Relaxed point defects in Zr3Si (P42/n)

Each is one defect in a periodic cell, named by the atoms that it adds and removes. Nearby atoms may have rearranged, and its site needn't be the most stable one. Unless it was free, the lattice is the bulk crystal's, which may come from another functional.

Cr in place of one Si atom (CrSi15Zr48, net moment 1.5 μB), relaxed in r2SCAN:
64
Lattice="0 0 10.8872 11.0251 0 0 0 11.0251 0" pbc="T T T"
Zr 1.268 2.468 0.087
Zr 4.304 3.058 0.142
Si 8.735 6.02 0.195
Si 7.813 10.529 0.21
Zr 3.671 7.082 1.178
Zr 1.853 9.468 1.2
Zr 0.352 6.217 1.335
Zr 5.138 10.254 1.314
Zr 10.259 0.368 1.436
Zr 6.299 5.14 1.41
Zr 7.068 1.841 1.538
Zr 9.395 3.679 1.496
Si 6.003 7.801 2.518
Si 10.538 8.714 2.529
Zr 3.043 1.244 2.58
Zr 2.491 4.289 2.579
Cr 0.436 2.387 2.855
Si 5.033 3.219 2.924
Zr 8.574 6.757 2.872
Zr 7.958 9.776 2.874
Zr 1.567 7.364 3.925
Zr 3.949 9.177 3.903
Zr 4.747 5.883 4.036
Zr 0.799 10.632 4.049
Zr 5.902 0.782 4.128
Zr 10.678 4.797 4.134
Zr 9.172 1.544 4.247
Zr 7.346 3.95 4.28
Si 3.24 0.489 5.245
Si 2.314 5.034 5.269
Zr 6.744 7.962 5.299
Zr 9.797 8.568 5.308
Zr 1.241 2.45 5.581
Zr 4.29 3.061 5.585
Si 8.735 6.009 5.654
Si 7.806 10.523 5.654
Zr 3.684 7.084 6.634
Zr 1.845 9.466 6.638
Zr 0.382 6.294 6.775
Zr 5.151 10.251 6.753
Zr 10.246 0.365 6.869
Zr 6.295 5.143 6.864
Zr 7.089 1.846 6.985
Zr 9.447 3.681 7.009
Zr 3.06 1.236 8.015
Zr 2.459 4.276 8.019
Si 6.016 7.807 7.969
Si 10.534 8.734 7.973
Si 0.495 2.295 8.345
Zr 8.584 6.747 8.32
Zr 7.969 9.793 8.323
Si 5.022 3.217 8.362
Zr 1.568 7.368 9.362
Zr 3.95 9.177 9.354
Zr 4.74 5.891 9.48
Zr 0.785 10.653 9.477
Zr 5.889 0.772 9.577
Zr 10.659 4.737 9.57
Zr 9.177 1.557 9.678
Zr 7.359 3.948 9.699
Si 3.227 0.491 10.677
Si 2.309 5.025 10.68
Zr 6.75 7.967 10.743
Zr 9.802 8.581 10.757
